Relaxed point defects in Na2SiN2 (Ibam)

Each is one defect in a periodic cell, named by the atoms that it adds and removes. Nearby atoms may have rearranged, and its site needn't be the most stable one. Unless it was free, the lattice is the bulk crystal's, which may come from another functional.

One N vacancy (N31Na32Si16, net moment 1 μB), relaxed in r2SCAN:
79
Lattice="-5.4719 -9.4104 0 0 -18.8209 0 5.4719 0 9.6226" pbc="T T T"
Na -4.775 -25.072 0
N -3.658 -22.612 0
Na -3.37 -20.256 0
N -0.74 -19.492 0
N -4.503 -17.936 0
Na -2.107 -17.347 0
Na -4.845 -15.574 0
N -1.757 -14.998 0
N -3.678 -13.262 0
Na -0.625 -12.624 0
Na -3.439 -10.919 0
N -0.983 -10.242 0
Na -2.151 -7.943 0
N -1.783 -5.574 0
Na -0.615 -3.154 0
Si -2.717 -23.501 1.203
Si -2.714 -14.125 1.204
Si 0 -9.388 1.192
Si 0.098 -18.648 1.292
N -3.673 -24.36 2.41
N -1.75 -22.63 2.399
Na -2.058 -20.266 2.412
Na -3.388 -17.334 2.388
Na -0.592 -15.605 2.39
N -3.67 -14.983 2.415
N -1.752 -13.248 2.396
Na 0.652 -12.627 2.394
Na -2.084 -10.876 2.395
N 0.973 -10.276 2.365
N -0.928 -8.512 2.399
Na -0.624 -6.162 2.399
Na 0.664 -3.23 2.434
N -1.006 -17.976 2.517
N 0.973 -0.866 2.453
Na -3.281 -26.71 2.641
Si -2.71 -23.496 3.608
Si -2.703 -14.109 3.609
Si 0.029 -9.409 3.574
Si 0.013 -18.848 3.667
Na -2.038 -17.329 4.697
N -1.751 -24.381 4.8
Na -0.598 -22.053 4.832
N 0.982 -17.953 4.846
Na 0.657 -15.576 4.836
N -1.751 -14.971 4.823
N 1.813 -13.226 4.819
Na -0.598 -12.642 4.79
Na 2.143 -10.874 4.811
N -0.923 -10.306 4.751
N 0.982 -8.542 4.777
Na 0.657 -6.165 4.787
N 1.813 -3.816 4.803
Na 2.143 -1.464 4.812
Na -2.038 -26.739 4.926
N -0.923 -19.717 4.872
Si 0.029 -18.819 6.049
Si 2.769 -14.109 6.014
Si 0.013 -9.438 5.956
Si 2.762 -4.675 6.015
Na 2.19 -7.889 6.981
N -1.006 -27.386 7.106
Na -0.592 -25.016 7.232
Na 0.652 -22.037 7.229
N -0.928 -17.923 7.223
Na 2.083 -17.334 7.234
Na -0.624 -15.573 7.224
N 1.802 -14.983 7.207
N 3.72 -13.248 7.226
Na 0.664 -12.64 7.188
Na 3.387 -10.876 7.228
N 0.973 -10.276 7.169
N 1.799 -5.539 7.212
N 3.722 -3.809 7.224
Na 3.414 -1.445 7.211
N 0.973 -19.687 7.258
Si 0.098 -9.237 8.331
Si 0 -18.798 8.43
Si 2.758 -14.125 8.418
Si 2.754 -4.68 8.42
